Relaxed point defects in Y2ThNi2 (C2/m)

Each is one defect in a periodic cell, named by the atoms that it adds and removes. Nearby atoms may have rearranged, and its site needn't be the most stable one. Unless it was free, the lattice is the bulk crystal's, which may come from another functional.

One interstitial H atom (HNi8Th4Y8), relaxed in r2SCAN with the lattice free:
21
Lattice="6.7146 -1.8288 -0.0808 -0.0043 7.2989 0.0056 4.0922 1.8293 9.2867" pbc="T T T"
Y 4.966 1.802 -0.001
Y 4.956 5.452 -0.007
Ni 6.845 -0.023 1.272
Ni 6.849 3.625 1.27
Ni 2.699 1.812 2.079
Ni 2.696 5.448 2.069
Y 4.592 -0.023 3.017
Y 4.611 3.637 3.026
Th 7.824 1.804 3.299
Th 7.804 5.456 3.311
H 5.415 1.804 4.589
Th 3.006 1.805 5.879
Th 3.022 5.452 5.873
Y 6.239 3.632 6.161
Y 6.215 7.271 6.157
Ni 8.131 1.797 7.099
Ni 8.13 5.459 7.114
Ni 3.985 3.632 7.906
Ni 3.977 7.282 7.914
Y 5.864 1.807 9.179
Y 5.87 5.455 9.19
